Relaxed surfaces of CeZr2GeO8 (I-42m)

Miller indices refer to the conventional cell with roughly a = 5.1 Å, c = 10.9 Å. A slab's termination, or an adsorbate's site, needn't be the most stable one. Unless it was free, the lattice is the bulk crystal's, which may come from another functional.

A (001) slab (2 Ce, 2 Ge, 16 O and 4 Zr atoms), relaxed in r2SCAN with the first 8 atoms held:
24
Lattice="5.0985 0 0 0 5.0985 0 0 0 25.6261" pbc="T T F"
Ge 0 0 11.418
Ce 2.549 2.549 11.418
O 4.05 1.049 12.398
O 1.049 4.05 12.398
O 1.509 1.509 13.228
O 3.589 3.589 13.228
Zr 2.549 0 14.137
Zr 0 2.549 14.137
O 1.197 1.197 7.785
O 3.902 3.902 7.785
Zr 2.549 0 8.697
Zr 0 2.549 8.697
O 3.604 1.495 9.542
O 1.495 3.604 9.542
O 1.058 1.058 10.471
O 4.041 4.041 10.471
O 4.077 1.022 15.024
O 1.022 4.077 15.024
O 1.479 1.479 15.91
O 3.619 3.619 15.91
Ce 0 0 16.848
Ge 2.549 2.549 16.873
O 3.646 1.452 17.711
O 1.452 3.646 17.711

A (100) slab (5 Ce, 5 Ge, 40 O and 10 Zr atoms), relaxed in r2SCAN:
60
Lattice="5.0985 0 0 0 10.8764 0 0 0 27.8744" pbc="T T F"
O 1.451 9.801 7.68
O 3.714 1.566 7.8
O 4.134 4.553 7.935
O 1.072 6.866 7.912
Ce 5.087 0.139 8.628
Zr 2.923 3.11 8.747
Ge 0.183 5.608 8.742
Zr 2.178 8.368 8.83
O 1.485 4.585 9.426
O 4.086 8.928 9.472
O 1.158 1.843 9.585
O 4.328 6.296 10.102
O 1.459 9.861 10.279
O 3.803 3.503 10.443
O 3.853 0.759 10.475
O 1.619 7.332 10.479
Zr 0.124 2.361 11.34
Zr 5.004 8.077 11.292
Ge 2.585 10.752 11.327
Ce 2.595 5.406 11.377
O 1.469 0.848 12.293
O 1.5 3.522 12.268
O 3.583 9.71 12.357
O 3.604 7.14 12.464
O 1.007 6.33 12.796
O 1.015 8.979 12.867
O 4.046 1.702 12.951
O 3.906 4.417 13.031
Zr 2.55 2.771 13.913
Ge 0.001 5.393 13.914
Zr 2.55 8.088 13.913
Ce 0.001 10.736 13.913
O 1.194 4.416 14.798
O 1.055 1.701 14.876
O 4.095 6.33 15.033
O 4.085 8.98 14.96
O 1.497 7.14 15.363
O 3.63 0.848 15.533
O 1.517 9.71 15.469
O 3.6 3.522 15.559
Zr 4.977 2.361 16.486
Ce 2.506 5.406 16.45
Zr 0.096 8.077 16.534
Ge 2.515 10.752 16.499
O 3.481 7.332 17.348
O 1.246 0.758 17.35
O 1.297 3.503 17.385
O 3.641 9.861 17.547
O 0.772 6.296 17.726
O 3.942 1.843 18.241
O 3.616 4.585 18.401
O 1.014 8.928 18.355
Zr 2.922 8.368 18.996
Zr 2.178 3.111 19.08
Ge 4.917 5.609 19.085
Ce 0.013 0.139 19.197
O 0.966 4.554 19.893
O 4.028 6.867 19.915
O 1.387 1.566 20.026
O 3.649 9.801 20.146

A (112) slab (8 Ce, 8 Ge, 64 O and 16 Zr atoms), relaxed in r2SCAN with the first 40 atoms held:
96
Lattice="7.2103 0 0 0 13.0493 0 0 0 26.8219" pbc="T T F"
O 0 1.663 11.569
O 0 8.187 11.569
Zr 1.803 0.722 11.795
Zr 5.408 0.722 11.795
Ce 0 3.984 11.795
Ge 3.605 3.984 11.795
Zr 1.803 7.246 11.795
Zr 5.408 7.246 11.795
Ce 0 10.509 11.795
Ge 3.605 10.509 11.795
O 2.122 3.168 12.336
O 5.088 3.168 12.336
O 2.122 9.692 12.336
O 5.088 9.692 12.336
O 3.605 5.62 12.49
O 3.605 12.145 12.49
O 0 5.973 13.022
O 0 12.498 13.022
O 2.134 0.96 13.8
O 5.076 0.96 13.8
O 2.134 7.485 13.8
O 5.076 7.485 13.8
O 0 3.288 14.021
O 0 9.813 14.021
O 3.605 3.655 14.574
O 3.605 10.179 14.574
Zr 1.803 2.714 14.8
Zr 5.408 2.714 14.8
Ge 0 5.976 14.8
Ce 3.605 5.976 14.8
Zr 1.803 9.238 14.8
Zr 5.408 9.238 14.8
Ge 0 12.501 14.8
Ce 3.605 12.501 14.8
O 1.483 5.16 15.341
O 5.727 5.16 15.341
O 1.483 11.684 15.341
O 5.727 11.684 15.341
O 0 1.087 15.495
O 0 7.612 15.495
O 2.156 3.47 7.857
O 5.054 3.47 7.857
O 2.156 9.994 7.857
O 5.054 9.995 7.857
O 0.002 5.745 8.076
O 7.208 12.27 8.076
O 3.607 6.177 8.241
O 3.603 12.701 8.241
Ce 3.605 2.147 8.609
Ce 3.606 8.672 8.609
Zr 1.815 5.205 8.772
Zr 5.403 5.206 8.771
Zr 1.807 11.73 8.771
Zr 5.395 11.73 8.772
O 1.538 1.126 9.387
O 5.671 1.128 9.392
Ge 0 1.86 9.412
O 1.539 7.652 9.392
O 5.673 7.651 9.387
Ge 0 8.385 9.412
O 7.209 3.574 9.559
O 0.001 10.099 9.559
O 3.602 4.045 10.031
O 3.608 10.57 10.031
O 1.451 5.488 10.816
O 5.758 5.486 10.816
O 1.452 12.011 10.816
O 5.759 12.013 10.816
O 3.605 1.279 11.009
O 3.605 7.804 11.009
O 3.367 1.429 16.074
O 3.843 7.953 16.074
O 1.222 3.005 16.738
O 5.989 9.53 16.738
O 5.543 2.951 16.756
O 1.667 9.476 16.756
O 3.696 5.201 17.008
O 3.514 11.725 17.008
Zr 1.962 4.584 17.685
Zr 5.674 4.81 17.696
O 0.248 5.732 17.667
Zr 5.248 11.109 17.685
Zr 1.537 11.334 17.696
O 6.963 12.256 17.667
Ge 3.336 1.437 17.887
Ce 6.93 1.578 17.902
Ge 3.874 7.961 17.887
Ce 0.28 8.102 17.902
O 1.91 0.438 18.304
O 5.301 6.963 18.304
O 4.864 0.687 18.379
O 2.346 7.211 18.379
O 3.064 3.054 18.588
O 4.147 9.579 18.588
O 6.694 3.495 18.897
O 0.516 10.02 18.897

A (103) slab (4 Ce, 4 Ge, 32 O and 8 Zr atoms), relaxed in r2SCAN with the first 18 atoms held:
48
Lattice="5.0985 0 0 -2.5492 9.3841 0 0 0 26.9887" pbc="T T F"
O 3.589 5.43 11.536
O -1.04 8.562 11.54
Zr 0 6.805 11.674
O 4.05 2.865 12.341
Ce 2.549 1.074 12.413
O 1.5 8.667 12.484
Zr 2.549 4.727 13.151
O 1.509 2.97 13.285
O 1.04 6.102 13.289
O -1.5 6.958 13.699
Ge 2.549 8.381 13.89
O 1.049 0.419 14.08
O 3.589 1.275 14.49
O -1.04 4.407 14.495
Zr 0 2.65 14.628
O 1.5 8.094 15.296
O 1.5 4.512 15.438
Ce 0 6.303 15.367
O 1.083 6.101 7.77
O 1.885 3.343 8.181
O 0.887 9.089 8.152
Ge 0.349 7.48 8.504
O 0.923 0.448 8.603
Zr 2.503 1.566 8.884
Ce 2.481 5.064 9.159
O -1.241 7.12 9.182
O 3.976 3.348 9.549
O 1.301 7.283 10.116
Zr 2.616 8.97 10.108
O 3.646 0.897 10.455
O 1.162 1.892 10.697
Ge -0.041 3.222 10.923
O 1.017 4.659 10.978
Zr 2.539 0.555 16.114
O 0.996 1.926 16.248
O -1.061 8.144 16.262
O 3.512 2.663 16.685
Ge 2.445 4.058 16.853
O -1.426 5.364 17.041
O 3.786 0.155 17.638
O 1.016 6.586 17.577
Zr 2.62 7.983 17.712
O 1.328 3.947 18.185
Ce -0.054 2.03 18.368
O 1.082 0.328 18.473
Zr -0.309 5.51 18.75
O -1.57 6.954 19.205
O -0.89 3.732 19.43

A (110) slab (6 Ce, 6 Ge, 48 O and 12 Zr atoms), relaxed in r2SCAN:
72
Lattice="7.2103 0 0 0 10.8764 0 0 0 26.3955" pbc="T T F"
O 2.122 9.567 7.903
O 5.088 9.567 7.903
Ce 0 0.181 8.007
O 1.445 1.611 7.955
O 5.765 1.611 7.955
Ge 3.605 10.223 8.592
O 0 6.733 8.999
O 3.605 3.424 9.069
Zr 1.648 7.989 9.376
Zr 5.562 7.989 9.376
O 3.605 0.844 9.489
O 3.605 6.644 9.482
O 0 9.215 9.46
Zr 1.875 2.65 9.638
Zr 5.336 2.65 9.638
O 0 3.657 9.602
O 3.605 9.126 10.025
O 0 1.015 10.165
O 2.125 4.623 10.943
O 5.085 4.623 10.943
Ge 3.605 5.603 10.934
Ce 0 5.385 11.06
O 1.459 7.361 11.21
O 5.751 7.361 11.21
O 2.166 1.885 11.548
O 5.045 1.885 11.548
Ge 0 0.126 11.683
Ce 3.605 0.078 11.756
O 1.472 10.028 11.811
O 5.739 10.028 11.811
O 3.605 6.434 12.541
O 0 3.649 12.596
O 3.605 9.069 13.017
Zr 1.733 8.207 13.055
Zr 5.477 8.207 13.055
O 0 1.115 13.159
O 0 6.553 13.236
Zr 1.733 2.769 13.341
Zr 5.477 2.769 13.341
O 3.605 3.631 13.379
O 0 9.087 13.8
O 3.605 0.996 13.855
O 1.472 4.59 14.585
O 5.739 4.59 14.585
Ce 3.605 5.516 14.64
Ge 0 5.564 14.712
O 2.166 7.324 14.848
O 5.045 7.324 14.848
O 1.459 1.923 15.185
O 5.751 1.923 15.185
Ce 0 10.823 15.336
Ge 3.605 0.165 15.461
O 2.125 10.062 15.453
O 5.085 10.062 15.453
O 0 6.453 16.23
O 3.605 3.688 16.371
Zr 1.875 8.088 16.757
Zr 5.336 8.088 16.757
O 0 9.095 16.794
O 3.605 1.206 16.914
O 0 3.776 16.935
O 3.605 6.283 16.906
Zr 1.648 2.551 17.019
Zr 5.562 2.551 17.019
O 3.605 8.862 17.327
O 0 1.295 17.396
Ge 3.605 4.785 17.804
Ce 0 5.619 18.388
O 1.445 7.049 18.44
O 5.765 7.049 18.44
O 2.122 4.129 18.492
O 5.088 4.129 18.492
